Relaxed structures: Im-3m Na(100) on Pnma NiSi(011)

8 cells of Na(100) on 4 of NiSi(011), with [010] along [11-1]; the film is strained by −1.1% and −4.3% in the plane and +4.5% along its normal. The learned potential PET-MAD placed the film on the substrate, for up to three pairs of terminations. DFT then relaxed up to 6 Å on each side of the interface, with the rest of the substrate held and the rest of the film rigid, and the same atoms of each slab alone.

The interface (Na48Ni80Si80), relaxed in r2SCAN+rVV10:
208
Lattice="5.109 6.486 0 -10.218 12.9721 0 0 0 38.4" pbc="T T F"
Si 0.875 1.439 6.709
Si -3.428 4.678 6.701
Si 1.681 4.678 6.701
Si -4.234 7.925 6.709
Si 0.875 7.925 6.709
Si -8.537 11.164 6.701
Si -3.428 11.164 6.701
Si -4.234 14.411 6.709
Ni -0.001 3.39 7.432
Ni -2.555 6.631 7.433
Ni 2.554 6.631 7.433
Ni -5.11 9.876 7.432
Ni -0.001 9.876 7.432
Ni -7.664 13.117 7.433
Ni -2.555 13.117 7.433
Ni -5.11 16.362 7.432
Ni 0.07 5.998 7.672
Ni -2.623 9.242 7.678
Ni 2.486 9.242 7.678
Ni -5.039 12.484 7.672
Ni 0.07 12.484 7.672
Ni -7.732 15.728 7.678
Ni -2.623 15.728 7.678
Ni -5.039 18.97 7.672
Si -0.932 1.446 8.354
Si -1.622 4.692 8.352
Si 3.487 4.692 8.352
Si -6.041 7.932 8.354
Si -0.932 7.932 8.354
Si -6.731 11.178 8.352
Si -1.622 11.178 8.352
Si -6.041 14.418 8.354
Si 0.937 2.918 9.417
Si -3.492 6.159 9.416
Si 1.617 6.159 9.416
Si -4.172 9.404 9.417
Si 0.937 9.404 9.417
Si -8.6 12.645 9.416
Si -3.492 12.645 9.416
Si -4.172 15.89 9.417
Ni -2.502 8.094 10.15
Ni 2.607 8.094 10.15
Ni -7.611 14.58 10.15
Ni -2.502 14.58 10.15
Ni -0.052 4.851 10.15
Ni -5.161 11.337 10.15
Ni -0.052 11.337 10.15
Ni -5.161 17.823 10.15
Ni 0.027 1.036 10.477
Ni -2.58 4.28 10.48
Ni 2.529 4.28 10.48
Ni -5.082 7.522 10.477
Ni 0.027 7.522 10.477
Ni -7.689 10.766 10.48
Ni -2.58 10.766 10.48
Ni -5.082 14.008 10.477
Si -0.921 2.966 11.261
Si -1.632 6.21 11.259
Si 3.477 6.21 11.259
Si -6.03 9.451 11.261
Si -0.921 9.451 11.261
Si -6.741 12.696 11.259
Si -1.632 12.696 11.259
Si -6.03 15.938 11.261
Si 0.914 4.574 12.203
Si -3.469 7.817 12.203
Si 1.64 7.817 12.203
Si -4.195 11.06 12.203
Si 0.914 11.06 12.203
Si -8.578 14.303 12.203
Si -3.469 14.303 12.203
Si -4.195 17.546 12.203
Ni -2.513 3.276 12.979
Ni -0.041 6.519 12.979
Ni 5.068 6.519 12.979
Ni -7.622 9.762 12.979
Ni -2.513 9.762 12.979
Ni -5.15 13.005 12.979
Ni -0.041 13.005 12.979
Ni -7.622 16.248 12.979
Ni 0.041 2.69 13.329
Ni -2.595 5.933 13.329
Ni 2.513 5.933 13.329
Ni -5.068 9.176 13.329
Ni 0.041 9.176 13.329
Ni -7.705 12.419 13.329
Ni -2.595 12.419 13.329
Ni -5.068 15.662 13.329
Si -0.914 4.635 14.105
Si -1.64 7.878 14.105
Si 3.469 7.878 14.105
Si -6.023 11.121 14.105
Si -0.914 11.121 14.105
Si -6.749 14.364 14.105
Si -1.64 14.364 14.105
Si -6.023 17.607 14.105
Si 1.634 2.994 15.056
Si -4.185 6.235 15.062
Si 0.923 6.237 15.058
Si -3.466 9.476 15.061
Si 1.639 9.482 15.063
Si -9.305 12.728 15.055
Si -4.179 12.726 15.054
Si -3.475 15.968 15.052
Ni -7.64 11.422 15.841
Ni -5.137 14.662 15.842
Ni -0.032 1.687 15.854
Ni -2.523 4.93 15.872
Ni 2.585 4.929 15.856
Ni -5.131 8.171 15.857
Ni -0.024 8.17 15.857
Ni -2.521 11.412 15.86
Ni 0.054 4.339 16.16
Ni -2.599 7.58 16.162
Ni 2.503 7.585 16.164
Ni -5.048 10.834 16.155
Ni 0.053 10.827 16.168
Ni -7.722 14.077 16.154
Ni -2.604 14.076 16.163
Ni -5.058 17.315 16.154
Si -1.626 3.031 16.912
Si -0.91 6.272 16.909
Si 4.181 6.273 16.911
Si -6.734 9.531 16.872
Si -1.62 9.511 16.914
Si -6.04 12.766 16.874
Si -0.929 12.759 16.905
Si -6.736 16.006 16.898
Si 0.903 1.265 17.991
Si -3.464 4.496 18.016
Si 1.65 4.511 18.002
Si -4.198 7.724 17.995
Si 0.915 7.751 18.006
Si -8.576 10.991 17.979
Si -3.455 10.971 17.996
Si -4.205 14.224 17.977
Ni -0.079 3.205 18.606
Ni -2.461 6.436 18.585
Ni 2.649 6.446 18.617
Ni -5.194 9.667 18.565
Ni -0.093 9.684 18.624
Ni -7.58 12.934 18.566
Ni -2.483 12.921 18.594
Ni -5.183 16.163 18.59
Ni -5.112 12.277 18.837
Ni -2.542 15.525 18.833
Ni 0.003 5.814 18.906
Ni -2.558 9.046 18.898
Ni 2.57 9.058 18.902
Ni -0.025 12.273 18.886
Ni -7.648 15.532 18.878
Ni -5.103 18.782 18.894
Si -6.76 11.037 19.743
Si -0.881 1.311 19.809
Si -1.645 4.546 19.824
Si 3.482 4.519 19.786
Si -6.032 7.759 19.778
Si -0.908 7.785 19.804
Si -1.697 11.027 19.831
Si -6.006 14.241 19.766
Na -3.482 6.913 21.047
Na 1.614 7.114 21.047
Na 0.998 3.788 21.055
Na -4.399 10.01 21.141
Na 0.938 10.27 21.102
Na -3.596 13.297 21.09
Na -8.586 13.478 21.085
Na -3.977 16.608 21.064
Na 4.127 5.929 22.343
Na -1.764 9.337 22.439
Na -6.581 15.663 22.425
Na -0.776 6.125 22.504
Na -0.916 12.679 22.538
Na -1.584 2.837 22.582
Na -6.307 11.945 22.764
Na -3.202 15.077 24.003
Na -5.062 8.772 24.852
Na 0.873 3.707 25.017
Na -2.765 6.013 25.124
Na 0.214 9.376 25.109
Na -3.15 11.761 25.137
Na -4.023 18.059 25.101
Na 2.978 7.015 25.321
Na -6.378 14.263 25.484
Na -2.202 3.359 27.577
Na 0.352 6.602 27.577
Na -2.841 9.034 27.577
Na -6.034 11.466 27.577
Na -0.286 12.277 27.577
Na -9.227 13.899 27.577
Na -3.48 14.709 27.577
Na -6.673 17.142 27.577
Na 0.672 3.763 29.74
Na -2.521 6.195 29.74
Na 3.227 7.006 29.74
Na -5.714 8.627 29.74
Na 0.033 9.438 29.74
Na -3.16 11.87 29.74
Na -6.353 14.302 29.74
Na -3.798 17.545 29.74
Na -2.197 3.359 32.001
Na 0.358 6.602 32.001
Na -2.835 9.034 32.001
Na -6.028 11.467 32.001
Na -0.281 12.277 32.001
Na -9.221 13.899 32.001
Na -3.474 14.71 32.001
Na -6.667 17.142 32.001

The strained slab of Im-3m Na(100) alone (Na48), relaxed in r2SCAN+rVV10:
48
Lattice="5.109 6.486 0 -10.218 12.9721 0 0 0 25.6" pbc="T T F"
Na 0.668 3.756 7.297
Na -2.525 6.188 7.297
Na 3.223 6.999 7.297
Na -5.718 8.62 7.297
Na 0.03 9.431 7.297
Na -3.163 11.863 7.297
Na -6.357 14.296 7.297
Na -3.802 17.538 7.297
Na -2.209 3.35 9.555
Na 0.345 6.593 9.555
Na -2.848 9.026 9.555
Na -6.041 11.458 9.555
Na -0.294 12.269 9.555
Na -9.234 13.89 9.555
Na -3.487 14.701 9.555
Na -6.68 17.133 9.555
Na 0.663 3.756 11.722
Na -2.531 6.188 11.722
Na 3.217 6.999 11.722
Na -5.724 8.621 11.722
Na 0.024 9.431 11.722
Na -3.169 11.864 11.722
Na -6.362 14.296 11.722
Na -3.808 17.539 11.722
Na -2.211 3.352 13.879
Na 0.343 6.595 13.879
Na -2.85 9.027 13.879
Na -6.043 11.46 13.879
Na -0.296 12.27 13.879
Na -9.236 13.892 13.879
Na -3.489 14.703 13.879
Na -6.682 17.135 13.879
Na 0.663 3.756 16.042
Na -2.53 6.188 16.042
Na 3.217 6.999 16.042
Na -5.723 8.62 16.042
Na 0.024 9.431 16.042
Na -3.169 11.863 16.042
Na -6.362 14.296 16.042
Na -3.807 17.539 16.042
Na -2.206 3.352 18.303
Na 0.349 6.595 18.303
Na -2.844 9.028 18.303
Na -6.037 11.46 18.303
Na -0.29 12.271 18.303
Na -9.23 13.892 18.303
Na -3.483 14.703 18.303
Na -6.676 17.135 18.303
